Relaxed structures: amorphous Hf55Lu40Si5 oxynitride with 50% N

A learned potential made each cell by melting and quenching, and DFT then relaxed it at 0 K.

A cell of the glass, with its volume free (Hf23Lu16N30O29Si2), relaxed in r2SCAN+rVV10:
100
Lattice="11.1462 0 0 0 11.1462 0 0 0 11.1462" pbc="T T T"
N 1.982 2.07 0.108
Hf 4.324 2.123 0.057
O 6.358 2.088 0.238
N 8.76 3.522 0.167
O 10.926 5.318 0.17
Hf 4.377 6.135 0.203
N 4.604 0.013 0.388
Hf 7.79 7.504 0.54
Hf 6.747 11.059 0.58
Si 9.597 4.753 0.953
Lu 6.811 4.266 1.138
Si 2.449 7.674 1.171
N 9.137 9.192 1.168
N 2.432 5.935 1.292
N 8.427 5.874 1.41
Hf 11.141 10.058 1.505
Lu 9.064 1.928 1.721
N 0.955 8.27 1.669
N 6.326 9.303 1.85
N 3.857 2.803 2.006
O 11.087 1.027 2.079
N 5.142 5.649 2.149
Hf 2.021 1.782 2.171
N 3.682 8.276 2.239
Hf 4.254 10.358 2.248
O 2.246 10.857 2.291
O 10.118 3.974 2.365
O 7.892 0.344 2.725
O 7.282 3.025 2.825
Hf 3.146 4.883 2.845
Hf 5.551 7.517 2.929
Hf 8.278 9.518 3.02
O 1.562 3.555 3.177
O 7.598 7.652 3.497
O 5.177 0.419 3.568
Lu 5.342 2.521 3.6
N 10.42 9.788 3.606
Lu 1.921 8.267 3.838
Lu 11.089 0.666 4.22
Hf 9.714 4.059 4.337
N 2.347 6.055 4.438
O 1.964 1.417 4.45
O 3.985 3.915 4.71
Lu 7.684 1.005 4.901
N 9.591 2.115 4.892
N 5.233 7.327 4.943
O 3.238 9.557 5.073
O 8.127 4.898 5.153
Hf 1.966 3.404 5.29
O 8.178 10.006 5.252
Lu 7.505 6.92 5.471
O 0.668 8.02 5.505
O 6.245 2.511 5.641
Hf 10.177 9.27 5.613
N 0.119 4.374 5.705
Hf 4.124 5.737 5.747
O 9.474 7.39 6.084
Lu 2.439 0.064 6.21
Hf 1.12 6.213 6.264
N 0.228 10.87 6.252
Hf 4.594 8.748 6.382
O 2.62 4.748 6.822
O 3.03 7.273 6.794
O 1.818 2.121 6.918
Lu 10.59 2.33 6.998
Lu 7.401 4.109 7.077
O 6.708 8.243 7.058
N 5.222 10.567 7.129
O 7.702 0.874 7.228
Lu 5.612 1.514 7.392
N 5.372 5.44 7.394
Hf 7.341 10.102 7.657
O 7.983 6.062 7.873
O 9.086 3.251 8.038
N 9.431 9.468 7.993
Hf 9.585 7.344 8.152
N 2.308 10.056 8.284
N 0.517 7.163 8.37
Hf 0.228 10.327 8.393
Lu 4.043 3.969 8.522
O 4.572 8.23 8.498
O 6.28 3.094 8.642
Hf 6.212 6.867 8.579
Hf 2.447 8.026 8.659
O 11.123 1.112 8.766
N 3.941 1.596 9.033
O 1.783 3.737 9.074
Hf 1.88 1.795 9.22
Lu 4.463 10.379 9.376
Lu 8.091 2.279 9.741
N 6.857 10.18 9.701
N 9.058 7.644 10.105
Hf 9.118 9.895 10.292
N 0.035 9.83 10.467
N 4.098 4.308 10.622
N 6.206 6.646 10.605
N 2.807 7.725 10.628
Lu 0.04 7.446 10.864
N 8.683 0.59 11.096
Lu 1.694 4.28 11.092

A cell of the glass, with its volume free (Hf22Lu17N29O30Si2), relaxed in r2SCAN+rVV10:
100
Lattice="11.0535 0 0 0 11.0535 0 0 0 11.0535" pbc="T T T"
O 3.917 3.086 0.043
O 1.815 1.507 0.211
N 4.83 8.641 0.258
O 7.227 0.049 0.405
Hf 1.803 3.609 0.417
N 4.564 0.3 0.523
Hf 8.461 6.289 0.62
Lu 3.598 6.748 0.628
Lu 9.05 2.556 0.735
N 1.609 9.988 0.682
Si 0.714 0.395 0.928
Hf 5.703 4.048 1.134
O 10.998 3.723 1.417
Hf 5.882 10.102 1.483
N 10.04 6.584 1.684
O 1.828 7.223 1.674
Lu 3.597 1.479 2.037
O 7.541 7.708 2.023
N 7.384 5.009 2.058
N 4.59 5.711 2.253
N 2.287 3.518 2.474
O 10.189 9.415 2.465
N 0.618 0.769 2.593
Lu 0.724 5.694 2.608
Lu 1.263 9.045 2.588
N 5.152 2.883 2.769
N 8.739 2.241 2.937
Hf 9.292 7.763 3.131
O 7.496 10.529 3.101
Hf 0.477 2.741 3.229
Hf 6.21 6.527 3.166
N 4.846 11.007 3.164
Lu 9.599 0.178 3.417
Hf 8.308 4.128 3.719
Hf 3.889 4.344 3.733
Lu 6.474 1.438 3.825
O 2.995 8.72 3.778
O 10.3 4.427 4.019
O 0.149 7.366 4.135
O 8.37 6.242 4.417
N 6.148 8.472 4.458
Si 7.301 9.75 4.586
N 2.162 5.255 4.734
Hf 4.436 9.709 4.651
N 5.674 5.426 4.816
O 8.799 9.101 4.835
N 1.053 2.516 5.13
Lu 2.337 7.342 5.268
O 7.36 3.041 5.364
O 9.89 0.404 5.566
N 6.891 11.021 5.648
N 4.061 3.057 5.688
Lu 10.537 5.884 5.698
Lu 6.989 7.019 6.182
N 1.39 10.149 6.159
O 4.158 10.971 6.227
Hf 0.665 1 6.306
Hf 2.103 3.878 6.28
Hf 5.794 4.036 6.292
Lu 10.479 9.138 6.404
O 3.813 8.345 6.459
O 0.83 7.387 6.746
O 9.139 7.08 6.787
Lu 8.457 1.56 6.934
Hf 4.048 1.664 7.3
O 0.404 4.694 7.321
Hf 2.84 9.744 7.538
Hf 6.18 10.3 7.52
O 6.411 5.446 7.565
N 2.125 1.981 7.74
O 3.206 5.059 7.691
O 10.421 1.383 7.91
N 6.882 8.461 7.899
O 8.645 3.63 8.051
N 5.392 2.955 8.338
N 7.401 0.479 8.535
Lu 1.688 6.349 8.539
N 10.066 9.379 8.578
Hf 9.031 7.642 8.722
N 4.42 10.813 8.718
Hf 10.224 4.583 9.049
O 2.518 8.252 9.215
O 1.681 10.592 9.152
Hf 0.741 1.348 9.325
Hf 7.122 4.252 9.298
N 10.678 6.581 9.448
Hf 4.024 4.35 9.45
O 7.838 6.144 9.563
Lu 6.142 7.581 9.756
O 0.438 3.297 9.856
Lu 8.69 10.496 10.009
Lu 5.869 1.267 10.084
Lu 0.567 8.865 10.071
N 2.413 5.277 10.434
N 5.394 5.468 10.391
Hf 3.472 10.079 10.541
O 8.136 8.343 10.551
O 9.04 4.427 10.692
N 10.387 0.644 10.95
N 6.94 2.962 10.942

A cell of the glass, with its volume free (Hf23Lu16N30O29Si2), relaxed in r2SCAN+rVV10:
100
Lattice="11.1934 0 0 0 11.1934 0 0 0 11.1934" pbc="T T T"
Hf 1.249 5.457 0.103
N 5.72 9.823 0.119
N 0.94 3.461 0.432
O 3.509 4.535 0.428
Hf 6.629 5.689 0.39
N 8.548 9.777 0.518
Hf 9.795 8.052 0.704
O 0.35 0.916 0.906
N 7.381 3.917 1.128
N 11.172 9.64 1.236
Hf 9.669 0.174 1.372
O 7.508 1.038 1.512
Hf 6.849 10.337 1.643
O 1.705 6.399 1.83
Lu 3.863 6.114 1.898
O 3.881 8.376 1.943
O 2.775 2.03 2.139
O 6.059 6.474 2.293
Lu 3.368 10.849 2.25
Hf 0.648 2.496 2.359
O 9.736 2.055 2.649
N 10.024 7.341 2.581
Hf 7.514 2.731 2.79
O 7.425 8.842 3.074
N 5.315 10.485 3.084
Hf 0.058 9.23 3.192
Hf 0.371 6.159 3.304
Lu 8.005 6.606 3.306
N 0.807 4.175 3.442
N 9.747 10.541 3.541
N 5.643 2.481 3.627
O 3.834 5.068 3.747
Lu 5.315 8.331 3.703
Hf 3.751 3.015 3.755
N 1.879 10.154 3.792
O 7.989 4.452 3.956
N 0.794 1.503 4.298
O 3.52 0.917 4.373
N 0.963 7.69 4.51
Hf 5.637 0.532 4.586
N 7.696 0.89 4.589
Hf 9.743 1.169 4.702
Si 1.966 0.384 4.762
Hf 8.161 9.709 4.753
O 9.762 5.964 4.978
O 7.047 7.377 5.139
Si 8.927 4.536 5.298
N 9.917 3.208 5.429
Hf 0.865 3.395 5.39
N 3.984 7.914 5.49
Hf 2.284 8.961 5.553
N 3.138 3.211 5.778
Lu 3.376 5.628 5.803
O 9.425 8.525 5.788
N 6.367 10.12 5.889
N 1.185 5.302 6.333
Hf 0.036 6.975 6.29
N 2.1 11.039 6.388
N 9.554 0.579 6.77
N 8.124 4.888 6.777
Hf 8.305 7.046 6.755
Lu 5.364 8.565 7.119
O 1.334 8.245 7.226
Lu 7.394 0.456 7.264
Hf 2.901 1.892 7.323
N 0.81 2.34 7.269
Lu 9.559 2.759 7.527
O 4.704 5.478 7.468
Lu 0.281 0.016 7.693
Lu 6.354 4.096 7.674
O 4.647 0.927 7.882
N 10.074 6.883 7.974
O 7.103 7.737 8.133
O 7.505 2.378 8.272
Lu 1.127 4.329 8.306
O 3.052 3.218 8.957
O 4.551 9.188 9.008
O 6.923 10.829 9.109
Hf 0.786 7.755 9.24
N 10.364 3.845 9.27
O 11.191 9.709 9.285
N 2.022 5.954 9.452
O 1.087 0.955 9.563
Lu 4.041 5.234 9.559
Lu 9.286 5.717 9.612
Hf 4.968 0.011 9.726
O 6.452 4.631 9.734
Lu 7.275 8.927 10.071
Hf 11.007 2.273 10.429
O 5.224 1.822 10.637
N 2.007 8.546 10.621
Lu 7.283 2.442 10.668
N 10.871 6.694 10.738
Hf 1.192 10.41 10.847
O 9.268 1.437 10.854
O 4.841 6.77 10.959
Hf 3.962 8.666 11.031
N 8.074 6.954 11.115
N 3.218 11.029 11.146
Lu 3.121 2.344 11.154

A cell of the glass, with its volume free (Hf22Lu17N29O30Si2), relaxed in r2SCAN+rVV10:
100
Lattice="11.1045 0 0 0 11.1045 0 0 0 11.1045" pbc="T T T"
O 10.223 6.01 0.054
Hf 2.729 2.632 0.225
O 8.559 8.614 0.229
O 10.455 10.219 0.2
Hf 5.635 4.997 0.335
O 5.348 9.61 0.344
Lu 6.921 2.169 1.121
Hf 10.443 3.898 1.125
N 2.237 9.568 1.072
Hf 0.993 0.053 1.192
Hf 8.538 6.82 1.233
N 3.901 4.029 1.257
Lu 4.091 0.075 1.477
Hf 8.74 10.543 1.453
N 4.073 7.287 1.624
N 2.379 1.561 1.958
Hf 5.787 8.428 2.009
O 6.346 4.034 2.144
O 0.784 4.874 2.227
Lu 2.775 5.631 2.281
O 8.283 1.257 2.436
O 9.224 5.119 2.41
O 5.438 1.325 2.571
O 10.601 2.595 2.626
O 9.885 7.772 2.601
O 10.506 10.939 2.596
N 7.096 6.911 2.784
N 7.467 9.665 2.751
Hf 2.77 8.701 2.891
Hf 4.482 3.141 3.089
N 4.634 9.62 3.098
Hf 10.84 6.171 3.5
N 1.576 7.113 3.543
Lu 1.3 2.974 3.804
Lu 7.457 4.921 3.779
Hf 9.268 1.868 4.135
N 3.171 4.463 4.08
Hf 8.228 8.248 4.076
Lu 6.174 10.868 4.146
N 2.053 10.121 4.206
Hf 0.091 10.423 4.352
O 3.128 1.882 4.631
O 5.759 3.394 4.769
O 0.291 4.776 4.956
O 9.085 6.449 5.004
N 8.633 3.529 5.081
N 9.669 9.41 5.145
N 11.048 1.226 5.184
N 7.883 0.795 5.353
Lu 2.079 6.178 5.554
Hf 2.896 0.17 5.651
N 7.141 9.169 5.661
O 4.692 10.588 5.802
Si 8.379 10.37 5.972
Lu 3.855 3.376 6.059
Lu 7.101 2.672 6.412
Lu 9.778 4.875 6.416
O 0.388 7.219 6.538
O 3.357 7.541 6.881
Lu 5.306 8.912 7.016
N 2.564 4.759 7.105
Lu 9.595 8.073 7.054
Hf 10.957 0.679 7.236
N 1.51 10.571 7.177
O 3.768 1.622 7.429
O 5.407 3.95 7.494
O 5.941 6.919 7.532
N 9.177 10.502 7.459
Lu 1.535 8.385 7.897
O 8.47 3.545 8.058
Lu 4.246 5.802 8.104
N 0.959 2.218 8.164
O 8.531 6.441 8.161
O 6.526 1.314 8.448
O 10.781 4.993 8.422
Hf 1.454 4.107 8.643
Lu 2.808 0.339 8.848
N 7.066 9.266 8.893
O 4.17 9.701 8.917
N 10.556 8.625 8.975
Hf 5 2.637 9.058
Hf 6.946 7.251 9.201
N 10.017 1.05 9.278
Hf 8.252 2.068 9.504
Hf 9.162 10.067 9.493
O 3.373 3.871 9.585
Hf 9.108 5.04 9.639
Si 0.341 1.862 9.774
O 1.915 7.47 9.844
Hf 5.974 10.727 9.826
O 4.996 6.554 10.029
N 6.257 3.412 10.423
N 1.467 0.817 10.483
N 4.326 1.159 10.502
N 0.751 3.319 10.707
N 7.489 5.966 10.783
Lu 3.655 8.238 10.758
N 7.67 0.37 10.886
N 8.941 3.345 10.927
Lu 0.102 8.071 10.904

A cell of the glass, with its volume free (Hf23Lu16N30O29Si2), relaxed in r2SCAN+rVV10:
100
Lattice="11.0812 0 0 0 11.0812 0 0 0 11.0812" pbc="T T T"
N 3.89 0.693 0.141
Lu 2.61 7.165 0.346
O 6.276 8.176 0.27
Si 2.398 1.585 0.477
Lu 4.301 3.745 0.507
Hf 0.897 4.457 0.466
Hf 10.292 7.468 0.477
N 1.018 0.59 0.579
Lu 8.589 4.568 0.628
Hf 7.285 1.615 0.654
N 0.963 8.732 0.675
Lu 4.622 9.725 0.755
O 6.603 10.691 0.801
O 8.942 8.698 1.248
Hf 10.314 1.592 1.44
N 10.53 5.683 1.528
Hf 5.664 6.727 1.456
N 5.724 2.553 1.648
O 2.526 5.042 1.633
N 8.556 2.632 1.869
O 2.869 2.164 1.995
N 6.898 5.226 2.201
N 3.854 7.478 2.224
Lu 1.376 10.156 2.311
Hf 4.53 1.175 2.473
O 0.109 3.07 2.715
Lu 7.7 9.737 2.727
N 3.647 10.328 2.98
N 10.477 0.274 3.053
N 6.419 7.995 3.131
Lu 7.036 3.032 3.338
O 6.91 0.628 3.43
Hf 10.778 5.093 3.486
Hf 3.075 5.829 3.487
Hf 4.687 8.647 3.934
Hf 7.085 6.181 4.017
O 0.584 9.312 4.212
N 1.261 6.142 4.269
O 4.65 1.85 4.365
N 9.105 5.982 4.357
Si 10.289 10.235 4.359
Hf 10.839 1.972 4.534
N 8.867 9.336 4.53
O 3.216 4.201 4.73
O 8.668 2.414 4.894
N 3.998 7.035 5
N 6.29 4.581 5.184
Lu 3.454 0.205 5.287
N 10.889 3.921 5.306
O 5.451 10.067 5.344
N 1.471 1.355 5.438
Lu 7.55 0.676 5.521
Hf 9.146 7.592 5.632
O 10.087 0.195 5.666
Lu 1.644 7.935 5.663
Hf 4.8 3.181 5.854
Lu 8.851 4.259 5.995
Hf 1.607 4.576 5.978
N 7.175 7.254 6.094
O 2.736 9.624 6.381
Hf 5.229 6.275 6.51
O 6.341 2.156 6.733
O 10.778 8.541 6.677
O 3.628 1.634 7.128
O 4.162 4.601 7.193
N 1.617 6.216 7.208
Lu 6.386 9.245 7.175
O 9.716 6.335 7.283
Hf 1.502 1.45 7.445
O 8.026 10.686 7.436
O 1.467 3.414 7.712
N 4.664 7.814 7.705
Hf 9.929 10.172 7.655
O 8.718 3.691 7.968
Hf 3.367 9.27 8.34
N 10.911 0.641 8.463
Lu 6.581 3.519 8.496
O 6.34 5.651 8.464
Hf 0.308 7.005 8.498
O 5.074 10.584 8.481
Hf 8.162 6.536 8.573
O 1.468 8.676 8.778
O 2.397 0.103 8.906
Lu 2.78 4.594 8.939
N 7.23 8.255 8.943
Hf 4.166 1.109 9.183
Lu 9.52 2.245 9.362
O 4.679 3.062 9.458
N 10.077 9.099 9.523
Hf 5.394 7.337 9.614
N 1.186 5.897 10.116
Hf 0.717 10.122 10.121
N 3.797 8.577 10.242
N 7.565 2.939 10.274
N 9.156 6.278 10.26
Lu 8.041 9.515 10.544
N 2.277 3.05 10.638
N 4.62 5.841 10.876
O 9.1 0.623 11.042
O 10.443 3.22 10.996

A cell of the glass, with its volume free (Hf22Lu17N29O30Si2), relaxed in r2SCAN+rVV10:
100
Lattice="11.0616 0 0 0 11.0616 0 0 0 11.0616" pbc="T T T"
O 0.336 7.553 0.255
Hf 3.178 5.002 0.429
Hf 7.794 6.31 0.604
Lu 10.37 3.489 0.665
N 8.694 1.961 0.809
O 1.083 4.858 0.777
Hf 10.261 9.229 0.774
Lu 1.307 0.686 0.91
Hf 4.264 1.942 0.89
O 5.301 3.819 0.864
O 9.641 5.487 1.127
N 4.722 6.596 1.115
Hf 7.09 3.087 1.618
O 7.658 8.048 1.764
N 5.988 1.399 1.976
Lu 6.547 10.091 1.99
O 7.118 5.187 2.133
Hf 0.351 6.39 2.087
N 10.765 10.652 2.157
Hf 3.799 8.117 2.317
N 2.815 1.657 2.356
O 10.17 7.905 2.549
Hf 9.427 1.135 2.551
N 11.022 2.594 2.556
N 3.226 4.82 2.651
N 1.845 7.699 2.68
N 4.485 9.962 2.712
Hf 5.217 5.449 3.042
Hf 1.898 3.354 3.148
O 8.013 10.987 3.294
N 8.202 2.915 3.517
Hf 3.479 0.305 3.805
Hf 10.02 3.937 3.905
N 0.679 5.214 3.865
Lu 8.312 7.585 3.875
Lu 0.492 9.209 3.852
N 4.271 7.139 4.011
Lu 6.56 1.421 4.181
N 5.552 3.694 4.319
Hf 2.401 6.408 4.422
O 9.066 5.589 4.55
N 6.559 6.241 4.678
N 1.913 10.623 4.861
N 2.129 2.916 5.128
Hf 7.345 4.471 5.075
O 9.785 8.776 5.133
N 6.995 9.018 5.114
N 4.631 1.144 5.3
O 1.427 7.851 5.448
N 10.371 3.028 5.647
Hf 4.107 3.058 5.644
Lu 0.859 1.163 5.944
Hf 5.893 7.626 5.94
N 7.534 0.926 6.079
Hf 8.351 10.054 6.222
O 2.609 5.381 6.331
Hf 0.85 4.233 6.435
O 10.067 0.245 6.502
Lu 10.827 7.666 6.745
Hf 8.904 2.138 6.81
O 4.136 7.993 6.94
Lu 2.712 9.678 6.878
N 7.659 3.825 7.034
Lu 5.705 0.935 7.423
O 4.397 2.903 7.637
O 10.756 5.681 7.552
O 7.196 7.2 7.635
O 1.454 0.249 7.775
O 9.425 8.939 7.8
N 1 2.928 7.938
Lu 3.115 6.58 8.061
O 7.195 10.234 8.101
N 4.083 10.832 8.136
N 1.321 8.343 8.287
Lu 8.279 5.384 8.412
Lu 10.796 10.425 8.687
O 9.632 1.572 8.757
Lu 2.829 1.699 8.916
Si 10.89 2.648 9.091
Hf 7.816 8.621 9.155
Lu 5.451 3.699 9.553
O 10.088 4.019 9.567
O 4.634 5.891 9.552
N 5.895 1.539 9.682
Lu 0.027 5.971 9.854
O 9.064 6.975 9.894
O 2.157 6.298 10.014
Hf 4.733 10.498 9.99
Lu 7.821 0.747 10.205
Hf 1.89 8.484 10.239
O 7.337 4.766 10.277
O 6.564 7.472 10.341
N 3.975 8.518 10.343
O 9.103 9.898 10.284
O 0.502 2.048 10.459
N 3.353 3.304 10.45
Si 4.972 7.167 10.594
N 0.697 10.057 10.68
N 3.271 0.481 10.847
O 6.61 10.115 10.884
